Relaxed structures from a DFT study of SiHMe3 adsorbed on fluorinated β-Ga2O3(010), with 2.9 terminal F and 8.7 bridging F per nm²

They can include metastable forms and reference structures, such as a clean host or a free molecule. Learned potentials proposed many of the starting structures, and made any amorphous part.

A slab (C3F32Ga48H10O56Si), relaxed in r2SCAN+rVV10 with the first 48 atoms held:
150
Lattice="11.595 0 0 -2.9132 11.8541 0 0 0 31" pbc="T T F"
F 0.421 1.846 5.002
F 6.207 1.847 5.006
F 2.45 10.017 5.001
F 8.243 10.016 5
F 1.438 5.93 5.186
F 7.235 5.929 5.186
F 4.337 5.929 5.371
F 10.134 5.93 5.371
Ga 0.072 5.023 6.224
Ga 5.868 5.022 6.224
Ga 2.802 6.839 6.224
Ga 8.6 6.838 6.224
F 1.545 0.019 6.572
F 7.342 0.02 6.572
Ga 1.179 1.976 6.566
Ga 6.975 1.976 6.567
O 1.456 3.825 6.609
F 4.438 3.794 6.647
O 7.253 3.825 6.608
F 10.237 3.793 6.646
O 1.418 8.035 6.608
O 7.216 8.034 6.609
F -1.565 8.067 6.646
F 4.232 8.066 6.645
Ga 1.692 9.885 6.566
Ga 7.489 9.884 6.566
F 1.327 11.842 6.574
F 7.125 11.844 6.573
O 0.003 5.939 7.832
O 2.871 5.923 7.832
O 5.801 5.938 7.832
O 8.669 5.922 7.832
O 2.711 2.022 7.922
O 8.508 2.022 7.923
Ga 2.882 4.02 7.894
Ga 8.68 4.019 7.893
Ga -0.009 7.841 7.893
Ga 5.79 7.84 7.894
O 0.161 9.838 7.921
O 5.959 9.839 7.92
Ga 4.268 1.071 8.055
Ga 10.066 1.071 8.054
O 0.104 1.823 8.086
O 5.9 1.823 8.087
O 2.77 10.037 8.085
O 8.567 10.038 8.085
Ga -1.396 10.79 8.053
Ga 4.402 10.79 8.053
Ga 5.764 4.846 9.319
Ga -0.034 4.85 9.321
Ga 2.906 7.015 9.318
Ga 8.711 7.01 9.322
O 4.158 3.97 9.372
O 9.957 3.969 9.373
O -1.282 7.897 9.376
O 4.514 7.892 9.375
O 1.539 3.849 9.469
O 7.335 3.844 9.471
O 1.339 8.023 9.472
O 7.134 8.007 9.467
O 4.265 0.076 9.61
O 10.065 0.056 9.585
Ga 1.345 1.857 9.56
Ga 7.133 1.854 9.564
Ga 1.53 10.018 9.568
Ga 7.33 9.999 9.558
O -1.394 11.801 9.584
O 4.413 11.797 9.584
Ga 2.985 4.078 10.884
Ga 8.784 4.069 10.89
O 0.062 5.883 10.854
O 5.864 5.863 10.863
O 2.812 5.995 10.86
O 8.609 5.983 10.86
Ga -0.105 7.8 10.894
Ga 5.69 7.775 10.888
O 2.792 2.083 10.992
O 8.591 2.082 10.98
O 0.087 9.791 10.991
O 5.885 9.765 10.982
Ga 10.161 1.078 11.125
O 5.97 1.948 11.087
O 0.168 1.966 11.074
O 2.692 9.931 11.092
O 8.505 9.885 11.073
Ga -1.491 10.778 11.123
Ga 4.316 10.774 11.123
Ga 4.361 1.072 11.187
O 4.22 4.109 12.366
O 10.021 4.118 12.371
Ga 5.858 4.844 12.391
Ga 0.051 4.88 12.387
Ga 2.813 7.019 12.384
Ga 8.619 6.984 12.397
O -1.349 7.742 12.371
O 4.46 7.736 12.371
O 1.606 3.93 12.506
O 7.421 3.906 12.529
O 7.063 7.934 12.529
O 1.253 7.957 12.521
O 1.453 0.01 12.61
Ga 1.44 1.915 12.552
Ga 7.25 1.894 12.561
Ga 7.233 9.937 12.551
Ga 1.437 9.983 12.594
O 4.387 11.848 12.612
O 7.227 11.84 12.611
O 4.333 0.04 12.734
F 5.726 2.137 13.793
O 8.68 2.099 13.842
F -0.112 2.152 13.805
O 0 9.749 13.844
F 3.001 9.678 13.773
F 8.782 9.705 13.809
O 2.82 2.14 13.857
Ga 8.939 3.949 13.882
Ga 3.103 3.98 13.854
F 0.087 5.94 13.883
F 2.77 5.938 13.868
F 5.893 5.917 13.882
F 8.586 5.914 13.887
Ga -0.262 7.904 13.88
Ga 5.546 7.881 13.88
O 5.829 9.728 13.853
Ga 10.073 0.905 14.217
Ga -1.396 10.941 14.213
Ga 4.462 10.922 14.218
Ga 4.232 0.998 14.362
F 11.581 0.002 15.074
F 3.082 11.771 15.116
F -0.136 11.831 15.295
F 5.862 11.844 15.276
F 3.854 4.168 15.431
F 9.64 4.084 15.479
F 4.851 7.736 15.477
F -0.975 7.76 15.47
H 4.43 1.608 15.947
H 7.27 2.515 16.047
H 6.225 3.966 16.1
C 6.592 3.107 16.665
Si 5.185 2.064 17.256
H 7.165 3.481 17.518
H 6.593 0.056 17.603
H 3.547 3.848 17.73
H 1.998 11.588 18.045
C 5.706 0.481 18.071
C 3.856 2.924 18.215
H 2.983 2.28 18.34
H 5.934 0.684 19.122
H 4.24 3.158 19.212

A slab (C3F32Ga48H10O56Si), relaxed in r2SCAN+rVV10 with the first 48 atoms held:
150
Lattice="11.595 0 0 -2.9132 11.8541 0 0 0 31" pbc="T T F"
F 0.421 1.846 5.002
F 6.207 1.847 5.006
F 2.45 10.017 5.001
F 8.243 10.016 5
F 1.438 5.93 5.186
F 7.235 5.929 5.186
F 4.337 5.929 5.371
F 10.134 5.93 5.371
Ga 0.072 5.023 6.224
Ga 5.868 5.022 6.224
Ga 2.802 6.839 6.224
Ga 8.6 6.838 6.224
F 1.545 0.019 6.572
F 7.342 0.02 6.572
Ga 1.179 1.976 6.566
Ga 6.975 1.976 6.567
O 1.456 3.825 6.609
F 4.438 3.794 6.647
O 7.253 3.825 6.608
F 10.237 3.793 6.646
O 1.418 8.035 6.608
O 7.216 8.034 6.609
F -1.565 8.067 6.646
F 4.232 8.066 6.645
Ga 1.692 9.885 6.566
Ga 7.489 9.884 6.566
F 1.327 11.842 6.574
F 7.125 11.844 6.573
O 0.003 5.939 7.832
O 2.871 5.923 7.832
O 5.801 5.938 7.832
O 8.669 5.922 7.832
O 2.711 2.022 7.922
O 8.508 2.022 7.923
Ga 2.882 4.02 7.894
Ga 8.68 4.019 7.893
Ga -0.009 7.841 7.893
Ga 5.79 7.84 7.894
O 0.161 9.838 7.921
O 5.959 9.839 7.92
Ga 4.268 1.071 8.055
Ga 10.066 1.071 8.054
O 0.104 1.823 8.086
O 5.9 1.823 8.087
O 2.77 10.037 8.085
O 8.567 10.038 8.085
Ga -1.396 10.79 8.053
Ga 4.402 10.79 8.053
Ga 5.765 4.846 9.319
Ga -0.034 4.85 9.321
Ga 2.906 7.015 9.318
Ga 8.711 7.01 9.322
O 4.158 3.97 9.371
O 9.957 3.969 9.373
O -1.282 7.897 9.376
O 4.514 7.892 9.375
O 1.54 3.849 9.469
O 7.335 3.844 9.471
O 1.339 8.023 9.471
O 7.134 8.007 9.467
O 4.265 0.076 9.61
O 10.065 0.056 9.585
Ga 1.346 1.857 9.56
Ga 7.133 1.853 9.564
Ga 1.53 10.018 9.568
Ga 7.33 9.999 9.558
O -1.394 11.801 9.584
O 4.413 11.797 9.584
Ga 2.985 4.078 10.884
Ga 8.784 4.069 10.89
O 0.062 5.883 10.854
O 5.865 5.863 10.863
O 2.813 5.995 10.86
O 8.609 5.983 10.86
Ga -0.105 7.8 10.894
Ga 5.691 7.775 10.888
O 2.792 2.083 10.992
O 8.592 2.082 10.98
O 0.087 9.791 10.991
O 5.885 9.765 10.982
Ga 10.162 1.078 11.125
O 5.971 1.948 11.087
O 0.168 1.966 11.074
O 2.692 9.931 11.092
O 8.506 9.885 11.073
Ga -1.491 10.778 11.123
Ga 4.316 10.774 11.123
Ga 4.362 1.072 11.187
O 4.221 4.109 12.365
O 10.021 4.118 12.371
Ga 5.859 4.844 12.391
Ga 0.052 4.88 12.387
Ga 2.813 7.019 12.385
Ga 8.62 6.984 12.397
O -1.348 7.742 12.371
O 4.46 7.736 12.371
O 1.607 3.931 12.506
O 7.421 3.906 12.529
O 7.063 7.934 12.529
O 1.254 7.957 12.521
O 1.454 0.011 12.61
Ga 1.441 1.915 12.552
Ga 7.251 1.894 12.561
Ga 7.234 9.937 12.55
Ga 1.438 9.983 12.595
O 4.387 11.848 12.612
O 7.228 11.839 12.611
O 4.333 0.04 12.735
F 5.727 2.137 13.793
O 8.681 2.099 13.842
F -0.111 2.152 13.804
O 0.001 9.748 13.844
F 3.002 9.678 13.773
F 8.782 9.705 13.809
O 2.821 2.14 13.858
Ga 8.94 3.949 13.882
Ga 3.104 3.98 13.854
F 0.088 5.94 13.883
F 2.771 5.937 13.869
F 5.894 5.917 13.882
F 8.587 5.913 13.888
Ga -0.262 7.904 13.88
Ga 5.547 7.881 13.88
O 5.83 9.728 13.854
Ga 10.074 0.905 14.217
Ga -1.396 10.941 14.213
Ga 4.462 10.922 14.218
Ga 4.232 0.998 14.362
F 11.581 0.002 15.074
F 3.084 11.771 15.117
F -0.136 11.832 15.295
F 5.863 11.844 15.276
F 3.862 4.168 15.428
F 9.645 4.084 15.477
F 4.851 7.736 15.476
F -0.974 7.76 15.47
H 4.432 1.608 15.948
H 7.282 2.492 16.039
H 6.247 3.95 16.088
C 6.609 3.091 16.656
Si 5.195 2.062 17.254
H 7.186 3.465 17.507
H 6.587 0.043 17.605
H 3.58 3.865 17.729
H 1.99 11.59 18.049
C 5.704 0.476 18.073
C 3.878 2.938 18.214
H 2.998 2.305 18.343
H 5.934 0.68 19.123
H 4.268 3.168 19.21

A slab (C3F32Ga48H10O56Si), relaxed in r2SCAN+rVV10 with the first 48 atoms held:
150
Lattice="11.595 0 0 -2.9132 11.8541 0 0 0 31" pbc="T T F"
F 0.421 1.846 5.002
F 6.207 1.847 5.006
F 2.45 10.017 5.001
F 8.243 10.016 5
F 1.438 5.93 5.186
F 7.235 5.929 5.186
F 4.337 5.929 5.371
F 10.134 5.93 5.371
Ga 0.072 5.023 6.224
Ga 5.868 5.022 6.224
Ga 2.802 6.839 6.224
Ga 8.6 6.838 6.224
F 1.545 0.019 6.572
F 7.342 0.02 6.572
Ga 1.179 1.976 6.566
Ga 6.975 1.976 6.567
O 1.456 3.825 6.609
F 4.438 3.794 6.647
O 7.253 3.825 6.608
F 10.237 3.793 6.646
O 1.418 8.035 6.608
O 7.216 8.034 6.609
F -1.565 8.067 6.646
F 4.232 8.066 6.645
Ga 1.692 9.885 6.566
Ga 7.489 9.884 6.566
F 1.327 11.842 6.574
F 7.125 11.844 6.573
O 0.003 5.939 7.832
O 2.871 5.923 7.832
O 5.801 5.938 7.832
O 8.669 5.922 7.832
O 2.711 2.022 7.922
O 8.508 2.022 7.923
Ga 2.882 4.02 7.894
Ga 8.68 4.019 7.893
Ga -0.009 7.841 7.893
Ga 5.79 7.84 7.894
O 0.161 9.838 7.921
O 5.959 9.839 7.92
Ga 4.268 1.071 8.055
Ga 10.066 1.071 8.054
O 0.104 1.823 8.086
O 5.9 1.823 8.087
O 2.77 10.037 8.085
O 8.567 10.038 8.085
Ga -1.396 10.79 8.053
Ga 4.402 10.79 8.053
Ga 5.764 4.846 9.319
Ga -0.034 4.85 9.321
Ga 2.906 7.015 9.319
Ga 8.711 7.01 9.323
O 4.158 3.97 9.372
O 9.957 3.969 9.373
O -1.282 7.897 9.376
O 4.514 7.892 9.375
O 1.54 3.849 9.469
O 7.334 3.844 9.471
O 1.339 8.023 9.472
O 7.134 8.007 9.467
O 4.265 0.076 9.61
O 10.065 0.056 9.585
Ga 1.345 1.857 9.56
Ga 7.133 1.853 9.565
Ga 1.53 10.017 9.568
Ga 7.33 9.999 9.558
O -1.394 11.801 9.584
O 4.413 11.797 9.584
Ga 2.985 4.078 10.884
Ga 8.784 4.069 10.89
O 0.063 5.883 10.854
O 5.865 5.863 10.863
O 2.813 5.994 10.86
O 8.609 5.983 10.86
Ga -0.105 7.8 10.894
Ga 5.69 7.775 10.888
O 2.792 2.082 10.992
O 8.591 2.082 10.98
O 0.087 9.791 10.991
O 5.885 9.765 10.982
Ga 10.161 1.078 11.125
O 5.971 1.948 11.088
O 0.168 1.966 11.074
O 2.692 9.931 11.092
O 8.506 9.884 11.073
Ga -1.491 10.778 11.123
Ga 4.316 10.775 11.124
Ga 4.361 1.071 11.187
O 4.221 4.108 12.365
O 10.021 4.118 12.371
Ga 5.859 4.844 12.392
Ga 0.052 4.88 12.387
Ga 2.813 7.018 12.386
Ga 8.619 6.984 12.397
O -1.348 7.741 12.371
O 4.46 7.735 12.371
O 1.607 3.93 12.507
O 7.421 3.905 12.529
O 7.063 7.934 12.529
O 1.254 7.957 12.522
O 1.453 0.01 12.611
Ga 1.44 1.915 12.552
Ga 7.25 1.894 12.561
Ga 7.233 9.937 12.551
Ga 1.437 9.982 12.595
O 4.387 11.848 12.613
O 7.227 11.839 12.611
O 4.333 0.039 12.735
F 5.727 2.136 13.795
O 8.681 2.098 13.841
F -0.112 2.152 13.805
O 0 9.748 13.844
F 3.001 9.678 13.773
F 8.782 9.704 13.809
O 2.82 2.14 13.858
Ga 8.94 3.949 13.882
Ga 3.106 3.979 13.854
F 0.088 5.939 13.884
F 2.772 5.936 13.869
F 5.894 5.917 13.882
F 8.588 5.913 13.887
Ga -0.262 7.904 13.881
Ga 5.546 7.881 13.88
O 5.83 9.728 13.854
Ga 10.073 0.904 14.217
Ga -1.397 10.941 14.213
Ga 4.462 10.921 14.218
Ga 4.231 0.997 14.361
F 11.581 0.002 15.074
F 3.084 11.77 15.118
F -0.138 11.83 15.295
F 5.862 11.844 15.276
F 3.868 4.165 15.427
F 9.637 4.083 15.48
F 4.849 7.736 15.476
F -0.973 7.759 15.471
H 4.425 1.603 15.946
H 7.271 2.469 16.065
H 6.244 3.932 16.124
C 6.599 3.066 16.686
Si 5.174 2.041 17.264
H 7.175 3.427 17.542
H 6.543 0.006 17.615
H 3.566 3.853 17.73
H 1.939 11.569 18.047
C 5.662 0.447 18.079
C 3.849 2.919 18.211
H 2.962 2.292 18.318
H 5.887 0.643 19.131
H 4.222 3.137 19.216

A slab (C3F32Ga48H10O56Si), relaxed in r2SCAN+rVV10 with the first 48 atoms held:
150
Lattice="11.595 0 0 -2.9132 11.8541 0 0 0 31" pbc="T T F"
F 0.421 1.846 5.002
F 6.207 1.847 5.006
F 2.45 10.017 5.001
F 8.243 10.016 5
F 1.438 5.93 5.186
F 7.235 5.929 5.186
F 4.337 5.929 5.371
F 10.134 5.93 5.371
Ga 0.072 5.023 6.224
Ga 5.868 5.022 6.224
Ga 2.802 6.839 6.224
Ga 8.6 6.838 6.224
F 1.545 0.019 6.572
F 7.342 0.02 6.572
Ga 1.179 1.976 6.566
Ga 6.975 1.976 6.567
O 1.456 3.825 6.609
F 4.438 3.794 6.647
O 7.253 3.825 6.608
F 10.237 3.793 6.646
O 1.418 8.035 6.608
O 7.216 8.034 6.609
F -1.565 8.067 6.646
F 4.232 8.066 6.645
Ga 1.692 9.885 6.566
Ga 7.489 9.884 6.566
F 1.327 11.842 6.574
F 7.125 11.844 6.573
O 0.003 5.939 7.832
O 2.871 5.923 7.832
O 5.801 5.938 7.832
O 8.669 5.922 7.832
O 2.711 2.022 7.922
O 8.508 2.022 7.923
Ga 2.882 4.02 7.894
Ga 8.68 4.019 7.893
Ga -0.009 7.841 7.893
Ga 5.79 7.84 7.894
O 0.161 9.838 7.921
O 5.959 9.839 7.92
Ga 4.268 1.071 8.055
Ga 10.066 1.071 8.054
O 0.104 1.823 8.086
O 5.9 1.823 8.087
O 2.77 10.037 8.085
O 8.567 10.038 8.085
Ga -1.396 10.79 8.053
Ga 4.402 10.79 8.053
Ga 5.765 4.848 9.316
Ga -0.037 4.852 9.322
Ga 2.91 7.015 9.321
Ga 8.703 7.011 9.323
O 4.157 3.97 9.372
O 9.956 3.968 9.375
O -1.285 7.89 9.374
O 4.517 7.89 9.385
O 7.336 3.844 9.466
O 1.539 3.855 9.469
O 1.336 8.015 9.47
O 7.131 8.011 9.475
O 4.261 0.06 9.586
O 10.067 0.055 9.582
Ga 7.144 1.849 9.56
Ga 1.344 1.859 9.558
Ga 1.538 10.003 9.563
Ga 7.327 9.997 9.562
O -1.394 11.8 9.587
O 4.404 11.789 9.601
Ga 2.981 4.086 10.884
Ga 8.781 4.068 10.893
O 0.069 5.878 10.861
O 5.859 5.867 10.856
O 2.816 6.003 10.871
O 8.611 5.986 10.863
Ga -0.113 7.788 10.891
Ga 5.681 7.78 10.916
O 2.786 2.089 10.978
O 8.591 2.071 10.975
O 0.081 9.776 10.983
O 5.879 9.775 10.986
Ga 4.36 1.089 11.122
Ga 10.168 1.084 11.115
O 0.171 1.975 11.074
O 5.973 1.953 11.078
O 2.705 9.9 11.086
O 8.5 9.892 11.084
Ga -1.493 10.778 11.128
Ga 4.311 10.785 11.166
O 4.21 4.101 12.354
O 10.03 4.114 12.37
Ga 5.859 4.819 12.364
Ga 0.06 4.874 12.397
Ga 2.834 7.021 12.4
Ga 8.61 6.994 12.396
O -1.349 7.742 12.375
O 4.479 7.74 12.428
Ga 1.45 1.923 12.549
O 1.614 3.922 12.532
O 7.435 3.896 12.493
O 7.057 7.941 12.55
O 1.261 7.952 12.535
O 1.451 0.021 12.614
O 4.304 0.007 12.611
O 10.138 0.003 12.606
Ga 7.246 1.897 12.564
Ga 1.421 9.959 12.558
Ga 7.214 9.95 12.556
O 4.327 11.852 12.682
O 8.675 2.117 13.834
F -0.1 2.156 13.814
F 5.679 2.186 13.775
F 2.943 9.736 13.81
F 8.78 9.723 13.823
O -0.008 9.76 13.838
O 5.806 9.774 13.825
O 2.863 2.124 13.85
Ga 3.141 3.973 13.875
Ga 8.936 3.963 13.874
F 5.912 5.809 13.865
F 0.088 5.944 13.888
F 2.791 5.939 13.888
F 8.601 5.919 13.885
Ga -0.264 7.909 13.881
Ga 5.584 7.897 13.955
Ga 4.243 0.933 14.213
Ga 10.068 0.929 14.2
Ga -1.391 10.958 14.217
Ga 4.406 10.918 14.311
F 11.59 0.011 15.086
F 5.697 0.088 15.094
F 2.852 0.015 15.266
F 8.759 0.053 15.28
H 5.288 7.588 15.419
F 3.8 4.125 15.489
F 9.619 4.087 15.48
F -0.929 7.774 15.493
F 4.217 10.032 16.101
H 7.146 10.439 16.885
H 6.817 8.724 17.17
C 6.638 9.733 17.543
H 7.866 0.706 17.653
Si 4.833 10.099 17.672
H 4.047 7.802 18.061
H 6.271 0.144 18.17
C 4.43 11.807 18.245
C 3.868 8.775 18.522
H 2.796 8.979 18.482
H 7.098 9.805 18.532
H 7.634 0.084 19.29
H 4.156 8.704 19.573

A slab (C3F32Ga48H10O56Si), relaxed in r2SCAN+rVV10 with the first 48 atoms held:
150
Lattice="11.595 0 0 -2.9132 11.8541 0 0 0 31" pbc="T T F"
F 0.421 1.846 5.002
F 6.207 1.847 5.006
F 2.45 10.017 5.001
F 8.243 10.016 5
F 1.438 5.93 5.186
F 7.235 5.929 5.186
F 4.337 5.929 5.371
F 10.134 5.93 5.371
Ga 0.072 5.023 6.224
Ga 5.868 5.022 6.224
Ga 2.802 6.839 6.224
Ga 8.6 6.838 6.224
F 1.545 0.019 6.572
F 7.342 0.02 6.572
Ga 1.179 1.976 6.566
Ga 6.975 1.976 6.567
O 1.456 3.825 6.609
F 4.438 3.794 6.647
O 7.253 3.825 6.608
F 10.237 3.793 6.646
O 1.418 8.035 6.608
O 7.216 8.034 6.609
F -1.565 8.067 6.646
F 4.232 8.066 6.645
Ga 1.692 9.885 6.566
Ga 7.489 9.884 6.566
F 1.327 11.842 6.574
F 7.125 11.844 6.573
O 0.003 5.939 7.832
O 2.871 5.923 7.832
O 5.801 5.938 7.832
O 8.669 5.922 7.832
O 2.711 2.022 7.922
O 8.508 2.022 7.923
Ga 2.882 4.02 7.894
Ga 8.68 4.019 7.893
Ga -0.009 7.841 7.893
Ga 5.79 7.84 7.894
O 0.161 9.838 7.921
O 5.959 9.839 7.92
Ga 4.268 1.071 8.055
Ga 10.066 1.071 8.054
O 0.104 1.823 8.086
O 5.9 1.823 8.087
O 2.77 10.037 8.085
O 8.567 10.038 8.085
Ga -1.396 10.79 8.053
Ga 4.402 10.79 8.053
Ga 5.766 4.847 9.316
Ga -0.037 4.852 9.323
Ga 2.911 7.014 9.32
Ga 8.703 7.01 9.323
O 4.158 3.97 9.372
O 9.956 3.968 9.375
O -1.285 7.89 9.373
O 4.517 7.889 9.384
O 7.336 3.843 9.466
O 1.539 3.855 9.47
O 1.337 8.015 9.47
O 7.131 8.01 9.475
O 4.261 0.06 9.586
O 10.067 0.057 9.583
Ga 7.143 1.848 9.562
Ga 1.343 1.86 9.558
Ga 1.539 10.004 9.563
Ga 7.326 9.998 9.561
O -1.393 11.801 9.587
O 4.403 11.788 9.603
Ga 2.982 4.085 10.885
Ga 8.781 4.067 10.893
O 0.071 5.878 10.862
O 5.858 5.865 10.857
O 2.816 6.002 10.87
O 8.609 5.984 10.861
Ga -0.113 7.788 10.888
Ga 5.683 7.78 10.915
O 2.786 2.09 10.981
O 8.592 2.071 10.977
O 0.081 9.777 10.983
O 5.879 9.775 10.984
Ga 4.36 1.089 11.121
Ga 10.168 1.083 11.119
O 0.172 1.974 11.075
O 5.973 1.952 11.08
O 2.706 9.899 11.085
O 8.5 9.893 11.08
Ga -1.493 10.779 11.126
Ga 4.312 10.786 11.171
O 4.209 4.099 12.358
O 10.031 4.116 12.368
Ga 5.859 4.817 12.365
Ga 0.06 4.879 12.401
Ga 2.833 7.027 12.394
Ga 8.609 6.99 12.396
O -1.351 7.74 12.366
O 4.479 7.74 12.425
O 1.612 3.923 12.538
O 7.434 3.893 12.494
O 7.057 7.938 12.546
O 1.26 7.954 12.535
O 1.457 0.02 12.614
O 4.303 0.005 12.609
O 10.139 0.004 12.61
Ga 1.446 1.922 12.552
Ga 7.249 1.896 12.567
Ga 1.421 9.958 12.553
Ga 7.215 9.951 12.554
O 4.328 11.853 12.687
O 8.676 2.116 13.839
F -0.102 2.151 13.814
F 5.678 2.181 13.784
F 2.953 9.742 13.8
F 8.781 9.722 13.808
O -0.007 9.757 13.845
O 5.806 9.771 13.818
O 2.861 2.121 13.854
Ga 3.134 3.972 13.875
Ga 8.942 3.96 13.875
F 5.907 5.807 13.867
F 2.793 5.946 13.883
F 8.595 5.912 13.882
F 0.094 5.952 13.894
Ga -0.277 7.907 13.878
Ga 5.587 7.898 13.952
Ga 4.242 0.932 14.208
Ga 10.065 0.921 14.211
Ga -1.396 10.957 14.217
Ga 4.425 10.922 14.322
F 0.009 0.009 15.082
F 5.684 0.072 15.096
F 2.864 0.005 15.271
F 8.76 0.043 15.281
H 5.281 7.592 15.413
F -1.044 7.778 15.448
F 3.759 4.143 15.501
F 9.658 4.094 15.466
H 2.445 7.609 15.814
H 1.384 9.05 15.775
F 4.239 10.039 16.126
C 1.975 8.392 16.416
H 1.286 7.908 17.112
Si 3.229 9.399 17.318
H 1.818 11.405 17.526
H 4.808 7.575 17.822
C 2.514 10.87 18.174
C 4.386 8.419 18.37
H 3.296 11.565 18.487
H 5.208 9.037 18.737
H 1.969 10.556 19.067
H 3.854 8.021 19.238
